Relaxed surfaces of Bi8S3 (R-3m)

Miller indices refer to the conventional cell with roughly a = 4.3 Å, c = 64.3 Å. A slab's termination, or an adsorbate's site, needn't be the most stable one. Unless it was free, the lattice is the bulk crystal's, which may come from another functional.

A (0 1 -1 11) slab (24 Bi and 9 S atoms), relaxed in RPBE with the first 11 atoms held:
33
Lattice="4.3064 0 0 2.1532 25.1399 0 0 0 21.6077" pbc="T T F"
S 4.306 10.768 10.359
Bi 4.306 15.522 10.478
Bi 2.153 13.377 10.57
Bi 2.153 8.97 10.675
S 4.306 6.882 10.804
Bi 2.153 18.38 10.849
Bi 4.306 20.525 10.758
Bi 2.153 4.795 10.932
Bi 2.153 0.388 11.038
Bi 2.153 23.383 11.13
S 4.306 2.997 11.248
Bi 4.306 15.887 7.342
Bi 2.153 17.976 7.572
Bi 4.306 20.929 7.601
Bi 4.306 11.049 7.651
S 2.153 12.747 7.711
Bi 2.153 0.628 7.759
Bi 4.306 6.803 7.87
S 2.153 8.887 7.916
Bi 2.153 23.006 7.86
S 2.153 5.098 7.969
Bi 4.306 2.655 8.163
Bi 4.306 11.11 13.445
S 2.153 8.667 13.639
S 2.153 4.878 13.692
Bi 4.306 6.962 13.737
Bi 4.306 15.899 13.747
Bi 2.153 13.137 13.849
S 2.153 1.018 13.897
Bi 4.306 2.716 13.957
Bi 2.153 17.976 14.007
Bi 4.306 20.929 14.036
Bi 2.153 23.017 14.265

A (0 1 -1 11) slab (24 Bi and 9 S atoms), relaxed in RPBE with the first 19 atoms held:
33
Lattice="4.3064 0 0 2.1532 25.1399 0 0 0 21.6077" pbc="T T F"
Bi 4.306 15.887 6.092
Bi 2.153 17.976 6.322
Bi 4.306 11.049 6.401
Bi 4.306 20.929 6.351
Bi 2.153 0.628 6.509
S 2.153 12.747 6.461
Bi 4.306 6.803 6.62
Bi 2.153 23.006 6.61
S 2.153 5.098 6.719
S 2.153 8.887 6.666
Bi 4.306 2.655 6.913
S 4.306 10.768 9.109
Bi 4.306 15.522 9.228
Bi 2.153 13.377 9.32
Bi 2.153 8.97 9.425
Bi 4.306 20.525 9.508
S 4.306 6.882 9.554
Bi 2.153 18.38 9.599
Bi 2.153 4.795 9.682
Bi 2.153 0.395 9.681
S 4.306 2.947 9.814
Bi 2.153 23.354 9.797
Bi 4.306 11.087 12.195
S 2.153 4.831 12.415
S 2.153 8.634 12.397
Bi 4.306 6.932 12.484
Bi 4.306 15.897 12.5
S 2.153 0.983 12.596
Bi 4.306 2.652 12.624
Bi 2.153 13.12 12.587
Bi 2.153 17.976 12.754
Bi 4.306 20.95 12.783
Bi 2.153 23.041 12.957

A (0 1 -1 11) slab with N added as an adsorbate (48 Bi, 1 N and 18 S atoms), relaxed in RPBE with the first 38 atoms held:
67
Lattice="8.6128 0 0 2.1532 25.1399 0 0 0 21.6077" pbc="T T F"
Bi 4.306 15.887 6.092
Bi 8.613 15.887 6.092
Bi 2.153 17.976 6.322
Bi 6.46 17.976 6.322
Bi 4.306 11.049 6.401
Bi 8.613 11.049 6.401
Bi 4.306 20.929 6.351
Bi 8.613 20.929 6.351
Bi 2.153 0.628 6.509
Bi 6.46 0.628 6.509
S 2.153 12.747 6.461
S 6.46 12.747 6.461
Bi 4.306 6.803 6.62
Bi 8.613 6.803 6.62
Bi 2.153 23.006 6.61
Bi 6.46 23.006 6.61
S 2.153 5.098 6.719
S 6.46 5.098 6.719
S 2.153 8.887 6.666
S 6.46 8.887 6.666
Bi 4.306 2.655 6.913
Bi 8.613 2.655 6.913
S 4.306 10.768 9.109
S 8.613 10.768 9.109
Bi 4.306 15.522 9.228
Bi 8.613 15.522 9.228
Bi 2.153 13.377 9.32
Bi 6.46 13.377 9.32
Bi 2.153 8.97 9.425
Bi 6.46 8.97 9.425
Bi 4.306 20.525 9.508
Bi 8.613 20.525 9.508
S 4.306 6.882 9.554
S 8.613 6.882 9.554
Bi 2.153 18.38 9.599
Bi 6.46 18.38 9.599
Bi 2.153 4.795 9.682
Bi 6.46 4.795 9.682
Bi 2.185 0.446 9.706
Bi 6.483 0.404 9.759
S 8.602 2.956 9.819
Bi 2.195 23.383 9.798
Bi 6.464 23.381 9.803
S 4.269 3.026 10.045
Bi 4.334 11.112 12.166
Bi 8.677 11.132 12.154
S 6.547 8.77 12.315
S 1.731 4.817 12.375
S 6.581 4.865 12.442
S 2.2 8.537 12.443
S 6.616 0.742 12.529
Bi 4.335 15.909 12.514
Bi 8.643 15.915 12.505
Bi 4.378 6.808 12.576
Bi 6.499 13.127 12.579
Bi 2.208 13.165 12.617
S 2.215 1.119 12.677
Bi 8.537 2.496 12.744
Bi 4.334 2.846 12.818
Bi 8.585 7.081 12.761
Bi 2.184 17.989 12.754
Bi 6.49 17.987 12.754
Bi 4.353 20.912 12.769
Bi 8.651 20.942 12.789
Bi 2.21 23.016 12.951
Bi 6.491 23.022 12.952
N 3.233 4.822 13.12

A (0 1 -1 11) slab with N added as an adsorbate (48 Bi, 1 N and 18 S atoms), relaxed in RPBE with the first 38 atoms held:
67
Lattice="8.6128 0 0 2.1532 25.1399 0 0 0 21.6077" pbc="T T F"
Bi 4.306 15.887 6.092
Bi 8.613 15.887 6.092
Bi 2.153 17.976 6.322
Bi 6.46 17.976 6.322
Bi 4.306 11.049 6.401
Bi 8.613 11.049 6.401
Bi 4.306 20.929 6.351
Bi 8.613 20.929 6.351
Bi 2.153 0.628 6.509
Bi 6.46 0.628 6.509
S 2.153 12.747 6.461
S 6.46 12.747 6.461
Bi 4.306 6.803 6.62
Bi 8.613 6.803 6.62
Bi 2.153 23.006 6.61
Bi 6.46 23.006 6.61
S 2.153 5.098 6.719
S 6.46 5.098 6.719
S 2.153 8.887 6.666
S 6.46 8.887 6.666
Bi 4.306 2.655 6.913
Bi 8.613 2.655 6.913
S 4.306 10.768 9.109
S 8.613 10.768 9.109
Bi 4.306 15.522 9.228
Bi 8.613 15.522 9.228
Bi 2.153 13.377 9.32
Bi 6.46 13.377 9.32
Bi 2.153 8.97 9.425
Bi 6.46 8.97 9.425
Bi 4.306 20.525 9.508
Bi 8.613 20.525 9.508
S 4.306 6.882 9.554
S 8.613 6.882 9.554
Bi 2.153 18.38 9.599
Bi 6.46 18.38 9.599
Bi 2.153 4.795 9.682
Bi 6.46 4.795 9.682
Bi 2.12 0.38 9.694
Bi 6.456 0.391 9.729
S 4.298 2.939 9.795
Bi 2.132 23.332 9.807
Bi 6.446 23.357 9.824
S 8.591 2.969 9.864
Bi 8.671 10.66 12.131
Bi 4.555 10.885 12.054
S 2.25 4.778 12.409
S 6.141 4.842 12.478
Bi 2.238 12.777 12.482
Bi 4.368 15.695 12.477
Bi 8.653 15.768 12.475
S 1.978 0.925 12.609
S 6.49 0.99 12.564
Bi 4.158 2.709 12.608
S 2.601 8.665 12.643
Bi 8.581 2.6 12.67
Bi 2.237 17.812 12.75
Bi 6.486 17.828 12.747
Bi 6.663 12.926 12.759
Bi 8.619 20.84 12.781
Bi 4.29 20.864 12.784
Bi 8.364 7.072 13.03
Bi 6.466 22.929 12.974
Bi 2.138 22.954 12.965
N 1.126 8.83 13.414
Bi 4.375 6.58 13.559
S 6.326 8.288 13.981

A (0 1 -1 11) slab with N added as an adsorbate (48 Bi, 1 N and 18 S atoms), relaxed in RPBE with the first 38 atoms held:
67
Lattice="8.6128 0 0 2.1532 25.1399 0 0 0 21.6077" pbc="T T F"
Bi 4.306 15.887 6.092
Bi 8.613 15.887 6.092
Bi 2.153 17.976 6.322
Bi 6.46 17.976 6.322
Bi 4.306 11.049 6.401
Bi 8.613 11.049 6.401
Bi 4.306 20.929 6.351
Bi 8.613 20.929 6.351
Bi 2.153 0.628 6.509
Bi 6.46 0.628 6.509
S 2.153 12.747 6.461
S 6.46 12.747 6.461
Bi 4.306 6.803 6.62
Bi 8.613 6.803 6.62
Bi 2.153 23.006 6.61
Bi 6.46 23.006 6.61
S 2.153 5.098 6.719
S 6.46 5.098 6.719
S 2.153 8.887 6.666
S 6.46 8.887 6.666
Bi 4.306 2.655 6.913
Bi 8.613 2.655 6.913
S 4.306 10.768 9.109
S 8.613 10.768 9.109
Bi 4.306 15.522 9.228
Bi 8.613 15.522 9.228
Bi 2.153 13.377 9.32
Bi 6.46 13.377 9.32
Bi 2.153 8.97 9.425
Bi 6.46 8.97 9.425
Bi 4.306 20.525 9.508
Bi 8.613 20.525 9.508
S 4.306 6.882 9.554
S 8.613 6.882 9.554
Bi 2.153 18.38 9.599
Bi 6.46 18.38 9.599
Bi 2.153 4.795 9.682
Bi 6.46 4.795 9.682
Bi 2.182 0.408 9.714
Bi 6.458 0.395 9.697
S 8.617 2.949 9.801
S 4.307 2.979 9.838
Bi 6.469 23.344 9.807
Bi 2.168 23.376 9.816
S 2.051 4.897 12.415
S 6.712 4.939 12.407
S 6.395 8.655 12.372
Bi 8.967 10.819 12.406
Bi 3.981 10.918 12.406
Bi 2.108 13.271 12.418
Bi 8.624 7.091 12.495
Bi 4.108 7.178 12.51
Bi 4.417 15.798 12.496
Bi 8.489 15.827 12.505
S 2.272 1.027 12.585
S 6.396 1.08 12.595
Bi 8.539 2.806 12.619
Bi 6.502 12.785 12.643
Bi 4.253 2.698 12.65
Bi 2.155 17.804 12.734
Bi 6.437 18.013 12.763
Bi 4.287 20.895 12.789
Bi 8.637 20.888 12.778
Bi 2.15 23.006 12.966
Bi 6.463 22.965 12.962
N 2.204 10.128 13.827
S 2.264 8.514 14.133

A (0 1 -1 11) slab (48 Bi and 18 S atoms), relaxed in RPBE with the first 38 atoms held:
66
Lattice="8.6128 0 0 2.1532 25.1399 0 0 0 21.6077" pbc="T T F"
Bi 4.306 15.887 6.092
Bi 8.613 15.887 6.092
Bi 2.153 17.976 6.322
Bi 6.46 17.976 6.322
Bi 4.306 11.049 6.401
Bi 8.613 11.049 6.401
Bi 4.306 20.929 6.351
Bi 8.613 20.929 6.351
Bi 2.153 0.628 6.509
Bi 6.46 0.628 6.509
S 2.153 12.747 6.461
S 6.46 12.747 6.461
Bi 4.306 6.803 6.62
Bi 8.613 6.803 6.62
Bi 2.153 23.006 6.61
Bi 6.46 23.006 6.61
S 2.153 5.098 6.719
S 6.46 5.098 6.719
S 2.153 8.887 6.666
S 6.46 8.887 6.666
Bi 4.306 2.655 6.913
Bi 8.613 2.655 6.913
S 4.306 10.768 9.109
S 8.613 10.768 9.109
Bi 4.306 15.522 9.228
Bi 8.613 15.522 9.228
Bi 2.153 13.377 9.32
Bi 6.46 13.377 9.32
Bi 2.153 8.97 9.425
Bi 6.46 8.97 9.425
Bi 4.306 20.525 9.508
Bi 8.613 20.525 9.508
S 4.306 6.882 9.554
S 8.613 6.882 9.554
Bi 2.153 18.38 9.599
Bi 6.46 18.38 9.599
Bi 2.153 4.795 9.682
Bi 6.46 4.795 9.682
Bi 2.125 0.408 9.707
Bi 6.468 0.409 9.738
S 4.305 2.95 9.817
Bi 2.144 23.349 9.809
Bi 6.451 23.38 9.824
S 8.592 2.979 9.86
Bi 8.777 11.046 12.125
Bi 4.605 10.66 12.174
S 2.219 4.784 12.41
S 5.996 5.158 12.428
S 2.375 8.432 12.376
Bi 8.713 15.74 12.511
Bi 4.358 15.828 12.491
S 1.989 1.039 12.618
S 6.518 1.041 12.567
Bi 4.2 2.854 12.613
Bi 2.544 12.898 12.588
Bi 6.53 12.998 12.557
Bi 8.571 2.655 12.677
Bi 7.715 8.202 12.702
Bi 6.592 17.845 12.76
Bi 2.192 17.893 12.758
Bi 4.312 20.872 12.784
Bi 8.616 20.883 12.786
Bi 2.165 22.967 12.965
Bi 6.461 22.969 12.975
Bi 3.928 6.766 13.505
S 5.617 8.925 14.112

A (0 1 -1 11) slab with O added as an adsorbate (48 Bi, 1 O and 18 S atoms), relaxed in RPBE with the first 38 atoms held:
67
Lattice="8.6128 0 0 2.1532 25.1399 0 0 0 21.6077" pbc="T T F"
Bi 4.306 15.887 6.092
Bi 8.613 15.887 6.092
Bi 2.153 17.976 6.322
Bi 6.46 17.976 6.322
Bi 4.306 11.049 6.401
Bi 8.613 11.049 6.401
Bi 4.306 20.929 6.351
Bi 8.613 20.929 6.351
Bi 2.153 0.628 6.509
Bi 6.46 0.628 6.509
S 2.153 12.747 6.461
S 6.46 12.747 6.461
Bi 4.306 6.803 6.62
Bi 8.613 6.803 6.62
Bi 2.153 23.006 6.61
Bi 6.46 23.006 6.61
S 2.153 5.098 6.719
S 6.46 5.098 6.719
S 2.153 8.887 6.666
S 6.46 8.887 6.666
Bi 4.306 2.655 6.913
Bi 8.613 2.655 6.913
S 4.306 10.768 9.109
S 8.613 10.768 9.109
Bi 4.306 15.522 9.228
Bi 8.613 15.522 9.228
Bi 2.153 13.377 9.32
Bi 6.46 13.377 9.32
Bi 2.153 8.97 9.425
Bi 6.46 8.97 9.425
Bi 4.306 20.525 9.508
Bi 8.613 20.525 9.508
S 4.306 6.882 9.554
S 8.613 6.882 9.554
Bi 2.153 18.38 9.599
Bi 6.46 18.38 9.599
Bi 2.153 4.795 9.682
Bi 6.46 4.795 9.682
Bi 2.154 0.389 9.707
Bi 6.458 0.398 9.707
S 4.307 2.95 9.813
S 8.616 2.937 9.822
Bi 2.15 23.357 9.803
Bi 6.466 23.354 9.806
Bi 8.608 11.179 12.104
Bi 4.302 11.136 12.215
S 2.007 8.758 12.322
S 6.596 8.757 12.326
S 2.13 4.811 12.376
S 6.476 4.811 12.375
Bi 8.61 7.04 12.51
Bi 4.308 15.934 12.516
Bi 8.615 15.949 12.512
S 2.165 0.998 12.561
S 6.444 0.998 12.562
Bi 4.308 2.696 12.602
Bi 8.615 2.707 12.609
Bi 2.165 13.186 12.595
Bi 6.436 13.185 12.593
Bi 2.156 18.02 12.75
Bi 6.457 18.021 12.751
Bi 4.31 20.966 12.792
Bi 8.614 20.961 12.799
Bi 2.154 23.056 12.955
Bi 6.463 23.059 12.958
Bi 4.306 6.967 13.121
O 4.309 6.984 15.064

A (0 1 -1 11) slab with O added as an adsorbate (48 Bi, 1 O and 18 S atoms), relaxed in RPBE with the first 38 atoms held:
67
Lattice="8.6128 0 0 2.1532 25.1399 0 0 0 21.6077" pbc="T T F"
Bi 4.306 15.887 6.092
Bi 8.613 15.887 6.092
Bi 2.153 17.976 6.322
Bi 6.46 17.976 6.322
Bi 4.306 11.049 6.401
Bi 8.613 11.049 6.401
Bi 4.306 20.929 6.351
Bi 8.613 20.929 6.351
Bi 2.153 0.628 6.509
Bi 6.46 0.628 6.509
S 2.153 12.747 6.461
S 6.46 12.747 6.461
Bi 4.306 6.803 6.62
Bi 8.613 6.803 6.62
Bi 2.153 23.006 6.61
Bi 6.46 23.006 6.61
S 2.153 5.098 6.719
S 6.46 5.098 6.719
S 2.153 8.887 6.666
S 6.46 8.887 6.666
Bi 4.306 2.655 6.913
Bi 8.613 2.655 6.913
S 4.306 10.768 9.109
S 8.613 10.768 9.109
Bi 4.306 15.522 9.228
Bi 8.613 15.522 9.228
Bi 2.153 13.377 9.32
Bi 6.46 13.377 9.32
Bi 2.153 8.97 9.425
Bi 6.46 8.97 9.425
Bi 4.306 20.525 9.508
Bi 8.613 20.525 9.508
S 4.306 6.882 9.554
S 8.613 6.882 9.554
Bi 2.153 18.38 9.599
Bi 6.46 18.38 9.599
Bi 2.153 4.795 9.682
Bi 6.46 4.795 9.682
Bi 2.178 0.401 9.67
Bi 6.463 0.407 9.679
S 4.32 2.976 9.848
S 8.624 2.951 9.789
Bi 2.165 23.378 9.798
Bi 6.478 23.358 9.795
Bi 8.637 11.105 12.239
Bi 4.298 11.099 12.331
S 2.026 4.866 12.43
S 6.41 8.636 12.408
S 2.436 8.775 12.42
S 6.756 4.904 12.456
Bi 8.606 6.936 12.519
Bi 4.357 6.953 12.516
Bi 2.114 13.211 12.517
Bi 4.337 15.896 12.507
S 2.277 0.979 12.645
S 6.415 1.024 12.632
Bi 8.663 2.71 12.642
Bi 8.648 16.025 12.55
Bi 4.306 2.611 12.679
Bi 2.231 18.032 12.77
Bi 6.432 18.035 12.765
Bi 8.627 20.949 12.81
Bi 4.319 20.991 12.796
Bi 6.648 13.263 12.897
Bi 2.147 23.063 12.958
Bi 6.493 23.056 12.958
O 5.319 11.941 14.002

A (0 1 -1 11) slab (48 Bi and 18 S atoms), relaxed in RPBE with the first 38 atoms held:
66
Lattice="8.6128 0 0 2.1532 25.1399 0 0 0 21.6077" pbc="T T F"
Bi 4.306 15.887 6.092
Bi 8.613 15.887 6.092
Bi 2.153 17.976 6.322
Bi 6.46 17.976 6.322
Bi 4.306 11.049 6.401
Bi 8.613 11.049 6.401
Bi 4.306 20.929 6.351
Bi 8.613 20.929 6.351
Bi 2.153 0.628 6.509
Bi 6.46 0.628 6.509
S 2.153 12.747 6.461
S 6.46 12.747 6.461
Bi 4.306 6.803 6.62
Bi 8.613 6.803 6.62
Bi 2.153 23.006 6.61
Bi 6.46 23.006 6.61
S 2.153 5.098 6.719
S 6.46 5.098 6.719
S 2.153 8.887 6.666
S 6.46 8.887 6.666
Bi 4.306 2.655 6.913
Bi 8.613 2.655 6.913
S 4.306 10.768 9.109
S 8.613 10.768 9.109
Bi 4.306 15.522 9.228
Bi 8.613 15.522 9.228
Bi 2.153 13.377 9.32
Bi 6.46 13.377 9.32
Bi 2.153 8.97 9.425
Bi 6.46 8.97 9.425
Bi 4.306 20.525 9.508
Bi 8.613 20.525 9.508
S 4.306 6.882 9.554
S 8.613 6.882 9.554
Bi 2.153 18.38 9.599
Bi 6.46 18.38 9.599
Bi 2.153 4.795 9.682
Bi 6.46 4.795 9.682
Bi 2.161 0.395 9.679
Bi 6.453 0.394 9.68
S 8.615 2.949 9.794
S 4.307 2.961 9.82
Bi 2.156 23.367 9.799
Bi 6.46 23.353 9.796
Bi 4.309 11.132 12.206
Bi 8.616 11.076 12.239
S 2.025 4.847 12.42
S 6.587 4.846 12.419
S 2.226 8.647 12.403
S 6.386 8.648 12.401
Bi 4.307 6.943 12.501
Bi 8.616 6.955 12.496
Bi 4.317 15.916 12.533
Bi 8.624 15.934 12.536
S 2.201 0.991 12.611
S 6.404 0.993 12.613
Bi 4.302 2.619 12.638
Bi 8.608 2.699 12.622
Bi 2.137 13.142 12.57
Bi 6.482 13.143 12.562
Bi 2.173 18.003 12.753
Bi 6.463 18.003 12.753
Bi 4.312 20.96 12.805
Bi 8.619 20.957 12.803
Bi 6.468 23.049 12.954
Bi 2.158 23.052 12.958

A (0 1 -1 11) slab with CO added as an adsorbate (48 Bi, 1 C, 1 O and 18 S atoms), relaxed in RPBE with the first 38 atoms held:
68
Lattice="8.6128 0 0 2.1532 25.1399 0 0 0 21.6077" pbc="T T F"
Bi 4.306 15.887 6.092
Bi 8.613 15.887 6.092
Bi 2.153 17.976 6.322
Bi 6.46 17.976 6.322
Bi 4.306 11.049 6.401
Bi 8.613 11.049 6.401
Bi 4.306 20.929 6.351
Bi 8.613 20.929 6.351
Bi 2.153 0.628 6.509
Bi 6.46 0.628 6.509
S 2.153 12.747 6.461
S 6.46 12.747 6.461
Bi 4.306 6.803 6.62
Bi 8.613 6.803 6.62
Bi 2.153 23.006 6.61
Bi 6.46 23.006 6.61
S 2.153 5.098 6.719
S 6.46 5.098 6.719
S 2.153 8.887 6.666
S 6.46 8.887 6.666
Bi 4.306 2.655 6.913
Bi 8.613 2.655 6.913
S 4.306 10.768 9.109
S 8.613 10.768 9.109
Bi 4.306 15.522 9.228
Bi 8.613 15.522 9.228
Bi 2.153 13.377 9.32
Bi 6.46 13.377 9.32
Bi 2.153 8.97 9.425
Bi 6.46 8.97 9.425
Bi 4.306 20.525 9.508
Bi 8.613 20.525 9.508
S 4.306 6.882 9.554
S 8.613 6.882 9.554
Bi 2.153 18.38 9.599
Bi 6.46 18.38 9.599
Bi 2.153 4.795 9.682
Bi 6.46 4.795 9.682
Bi 2.153 0.392 9.68
Bi 6.459 0.392 9.679
S 4.308 2.956 9.811
S 8.614 2.955 9.806
Bi 2.154 23.358 9.797
Bi 6.46 23.358 9.797
Bi 4.302 11.105 12.218
Bi 8.608 11.103 12.219
S 2.142 4.852 12.413
S 6.463 4.852 12.41
S 2.153 8.649 12.393
S 6.452 8.65 12.393
Bi 4.305 6.949 12.5
Bi 8.611 6.95 12.498
Bi 4.308 15.924 12.535
Bi 8.615 15.925 12.535
S 2.153 1.001 12.607
S 6.453 0.999 12.605
Bi 4.308 2.662 12.625
Bi 8.612 2.664 12.625
Bi 2.147 13.143 12.567
Bi 6.455 13.142 12.567
Bi 2.155 18.003 12.753
Bi 6.461 18.003 12.752
Bi 4.308 20.96 12.807
Bi 8.615 20.96 12.807
Bi 2.155 23.052 12.957
Bi 6.462 23.051 12.957
C 3.379 4.212 16.613
O 2.462 4.501 17.226

A (0 1 -1 11) slab with H added as an adsorbate (48 Bi, 1 H and 18 S atoms), relaxed in RPBE with the first 38 atoms held:
67
Lattice="8.6128 0 0 2.1532 25.1399 0 0 0 21.6077" pbc="T T F"
Bi 4.306 15.887 6.092
Bi 8.613 15.887 6.092
Bi 2.153 17.976 6.322
Bi 6.46 17.976 6.322
Bi 4.306 11.049 6.401
Bi 8.613 11.049 6.401
Bi 4.306 20.929 6.351
Bi 8.613 20.929 6.351
Bi 2.153 0.628 6.509
Bi 6.46 0.628 6.509
S 2.153 12.747 6.461
S 6.46 12.747 6.461
Bi 4.306 6.803 6.62
Bi 8.613 6.803 6.62
Bi 2.153 23.006 6.61
Bi 6.46 23.006 6.61
S 2.153 5.098 6.719
S 6.46 5.098 6.719
S 2.153 8.887 6.666
S 6.46 8.887 6.666
Bi 4.306 2.655 6.913
Bi 8.613 2.655 6.913
S 4.306 10.768 9.109
S 8.613 10.768 9.109
Bi 4.306 15.522 9.228
Bi 8.613 15.522 9.228
Bi 2.153 13.377 9.32
Bi 6.46 13.377 9.32
Bi 2.153 8.97 9.425
Bi 6.46 8.97 9.425
Bi 4.306 20.525 9.508
Bi 8.613 20.525 9.508
S 4.306 6.882 9.554
S 8.613 6.882 9.554
Bi 2.153 18.38 9.599
Bi 6.46 18.38 9.599
Bi 2.153 4.795 9.682
Bi 6.46 4.795 9.682
Bi 2.153 0.397 9.61
Bi 6.46 0.413 9.654
S 4.317 2.965 9.685
S 8.604 2.965 9.681
Bi 2.151 23.377 9.776
Bi 6.463 23.377 9.776
Bi 4.304 11.053 12.207
Bi 8.605 11.054 12.21
S 2.145 4.818 12.407
S 2.153 8.593 12.443
S 6.456 8.58 12.385
S 6.463 4.678 12.463
Bi 4.273 6.896 12.502
Bi 8.646 6.893 12.5
Bi 4.306 15.888 12.522
Bi 8.616 15.885 12.524
Bi 2.149 13.093 12.563
Bi 6.454 13.094 12.563
Bi 4.411 2.644 12.749
Bi 8.524 2.638 12.742
Bi 2.153 17.968 12.749
Bi 6.462 17.964 12.749
S 6.458 0.971 12.827
Bi 4.312 20.926 12.791
Bi 8.616 20.922 12.783
Bi 2.155 23.015 12.937
Bi 6.467 23.017 12.936
S 2.164 0.93 13.58
H 2.168 1.279 14.891

A (0 1 -1 11) slab with H added as an adsorbate (48 Bi, 1 H and 18 S atoms), relaxed in RPBE with the first 38 atoms held:
67
Lattice="8.6128 0 0 2.1532 25.1399 0 0 0 21.6077" pbc="T T F"
Bi 4.306 15.887 6.092
Bi 8.613 15.887 6.092
Bi 2.153 17.976 6.322
Bi 6.46 17.976 6.322
Bi 4.306 11.049 6.401
Bi 8.613 11.049 6.401
Bi 4.306 20.929 6.351
Bi 8.613 20.929 6.351
Bi 2.153 0.628 6.509
Bi 6.46 0.628 6.509
S 2.153 12.747 6.461
S 6.46 12.747 6.461
Bi 4.306 6.803 6.62
Bi 8.613 6.803 6.62
Bi 2.153 23.006 6.61
Bi 6.46 23.006 6.61
S 2.153 5.098 6.719
S 6.46 5.098 6.719
S 2.153 8.887 6.666
S 6.46 8.887 6.666
Bi 4.306 2.655 6.913
Bi 8.613 2.655 6.913
S 4.306 10.768 9.109
S 8.613 10.768 9.109
Bi 4.306 15.522 9.228
Bi 8.613 15.522 9.228
Bi 2.153 13.377 9.32
Bi 6.46 13.377 9.32
Bi 2.153 8.97 9.425
Bi 6.46 8.97 9.425
Bi 4.306 20.525 9.508
Bi 8.613 20.525 9.508
S 4.306 6.882 9.554
S 8.613 6.882 9.554
Bi 2.153 18.38 9.599
Bi 6.46 18.38 9.599
Bi 2.153 4.795 9.682
Bi 6.46 4.795 9.682
Bi 2.148 0.399 9.682
Bi 6.466 0.397 9.682
S 4.309 2.95 9.799
S 8.614 2.962 9.82
Bi 2.156 23.357 9.793
Bi 6.46 23.37 9.797
Bi 8.61 11.223 12.184
S 2.263 4.859 12.412
S 6.345 4.86 12.414
S 2.081 8.667 12.38
S 6.524 8.666 12.38
Bi 4.303 6.976 12.49
Bi 8.609 6.966 12.493
Bi 2.145 13.237 12.547
Bi 6.461 13.237 12.546
Bi 4.309 15.988 12.529
S 2.101 1.004 12.603
S 6.502 1.003 12.601
Bi 8.609 2.641 12.633
Bi 4.302 2.707 12.617
Bi 8.615 15.968 12.562
Bi 2.15 18.054 12.755
Bi 6.467 18.055 12.754
Bi 4.309 20.982 12.804
Bi 8.616 20.985 12.809
Bi 4.304 11.105 12.868
Bi 2.158 23.077 12.951
Bi 6.462 23.078 12.952
H 4.303 11.274 14.698
